Relaxed surfaces of Ti6C2O (P42/mnm)

Miller indices refer to the conventional cell with roughly a = 5.0 Å, c = 9.2 Å. A slab's termination, or an adsorbate's site, needn't be the most stable one. Unless it was free, the lattice is the bulk crystal's, which may come from another functional.

A (001) slab (4 C, 2 O and 12 Ti atoms), relaxed in RPBE with the first 9 atoms held:
18
Lattice="5.0399 0 0 0 5.0399 0 0 0 22.4882" pbc="T T F"
C 0 0 6.176
Ti 1.404 1.404 6.209
Ti 3.635 3.635 6.209
C 2.52 2.52 7.589
Ti 4.005 1.035 7.708
Ti 1.035 4.005 7.708
O 0 0 9.223
Ti 1.508 1.508 9.223
Ti 3.532 3.532 9.223
Ti 4.008 1.032 10.796
C 2.52 2.52 10.769
Ti 1.032 4.008 10.796
Ti 1.494 1.494 12.342
Ti 3.546 3.546 12.342
C 0 0 12.378
Ti 3.923 1.117 13.73
Ti 1.117 3.923 13.73
O 2.52 2.52 13.853

A (001) slab (4 C, 2 O and 12 Ti atoms), relaxed in RPBE with the first 9 atoms held:
18
Lattice="5.0399 0 0 0 5.0399 0 0 0 22.4882" pbc="T T F"
O 2.52 2.52 6.141
Ti 3.927 1.113 6.267
Ti 1.113 3.927 6.267
C 0 0 7.632
Ti 1.491 1.491 7.646
Ti 3.549 3.549 7.646
Ti 4.011 1.029 9.223
C 2.52 2.52 9.192
Ti 1.029 4.011 9.223
O 0 0 10.753
Ti 1.513 1.513 10.785
Ti 3.527 3.527 10.785
Ti 4.006 1.034 12.283
Ti 1.034 4.006 12.283
C 2.52 2.52 12.412
C 0 0 13.816
Ti 1.403 1.403 13.786
Ti 3.637 3.637 13.786

A (001) slab with H added as an adsorbate (4 C, 1 H, 2 O and 12 Ti atoms), relaxed in RPBE with the first 9 atoms held:
19
Lattice="5.0399 0 0 0 5.0399 0 0 0 22.4882" pbc="T T F"
C 0 0 6.176
Ti 1.404 1.404 6.209
Ti 3.635 3.635 6.209
C 2.52 2.52 7.589
Ti 4.005 1.035 7.708
Ti 1.035 4.005 7.708
O 0 0 9.223
Ti 1.508 1.508 9.223
Ti 3.532 3.532 9.223
Ti 4.011 1.029 10.789
C 2.52 2.52 10.782
Ti 1.028 4.011 10.788
Ti 1.493 1.492 12.328
Ti 3.547 3.548 12.329
C 0 0 12.362
Ti 3.963 1.078 13.79
O 2.52 2.52 13.833
Ti 1.077 3.963 13.79
H 0.001 0.003 14.979

A (001) slab with H added as an adsorbate (4 C, 1 H, 2 O and 12 Ti atoms), relaxed in RPBE with the first 9 atoms held:
19
Lattice="5.0399 0 0 0 5.0399 0 0 0 22.4882" pbc="T T F"
O 2.52 2.52 6.141
Ti 3.927 1.113 6.267
Ti 1.113 3.927 6.267
C 0 0 7.632
Ti 1.491 1.491 7.646
Ti 3.549 3.549 7.646
Ti 4.011 1.029 9.223
C 2.52 2.52 9.192
Ti 1.029 4.011 9.223
O 0 0 10.761
Ti 1.515 1.515 10.774
Ti 3.525 3.525 10.774
Ti 4.015 1.023 12.286
Ti 1.025 4.016 12.286
C 2.52 2.52 12.4
C 0 0 13.8
Ti 1.453 1.453 13.847
Ti 3.587 3.586 13.848
H 2.519 2.52 15.086
